Relaxed crystal structures

CsSmSiS4 (P212121), relaxed in r2SCAN+rVV10:
{"group": "P2_12_12_1", "cell": {"a": 6.378, "b": 6.708, "c": 17.629}, "sites": [["Cs", "4a", -0.0032, 0.0098, 0.0325], ["Sm", "4a", 0.2069, 0.5164, 0.728], ["Si", "4a", 0.2109, 0.0182, 0.3353], ["S", "4a", 0.0517, 0.5147, 0.0933], ["S", "4a", 0.0698, 0.7489, 0.8564], ["S", "4a", 0.1061, 0.246, 0.8482], ["S", "4a", 0.1181, 0.0651, 0.221]]}

Cs4Sm4Si4OS15 (P1), no spin, relaxed in r2SCAN+rVV10:
{"group": "P1", "cell": {"a": 6.318, "b": 6.641, "c": 17.61, "alpha": 91.27, "beta": 90.45, "gamma": 90.34}, "sites": [["Cs", "1a", 0.9968, 0.0098, 0.0325], ["Cs", "1a", 0.4846, 0.9553, 0.5263], ["Cs", "1a", -0.0264, 0.4689, 0.4666], ["Cs", "1a", 0.492, 0.4811, 0.9671], ["Sm", "1a", 0.1897, 0.4944, 0.7259], ["Sm", "1a", 0.3043, 0.5167, 0.2353], ["Sm", "1a", 0.7786, -0.005, 0.7696], ["Sm", "1a", 0.7009, 0.9834, 0.2721], ["Si", "1a", 0.2222, 0.0069, 0.3255], ["Si", "1a", 0.2755, 0.967, 0.8336], ["Si", "1a", 0.7909, 0.5212, 0.164], ["Si", "1a", 0.6927, 0.4563, 0.6614], ["S", "1a", 0.0634, 0.5196, 0.0976], ["S", "1a", 0.4264, 0.4538, 0.5898], ["S", "1a", 0.9766, -0.027, 0.4045], ["S", "1a", 0.5421, 0.9737, 0.9048], ["S", "1a", 0.0552, 0.7321, 0.8547], ["S", "1a", 0.4326, 0.2521, 0.3589], ["S", "1a", 0.9109, 0.2194, 0.6405], ["S", "1a", 0.5777, 0.7588, 0.1395], ["S", "1a", 0.0921, 0.2334, 0.8471], ["O", "1a", 0.3772, 0.8112, 0.3121], ["S", "1a", 0.8777, 0.7217, 0.6476], ["S", "1a", 0.5956, 0.2611, 0.1535], ["S", "1a", 0.1018, 0.095, 0.2195], ["S", "1a", 0.3625, 0.9173, 0.7182], ["S", "1a", 0.8728, 0.5788, 0.2803], ["S", "1a", 0.6055, 0.4208, 0.7764]]}
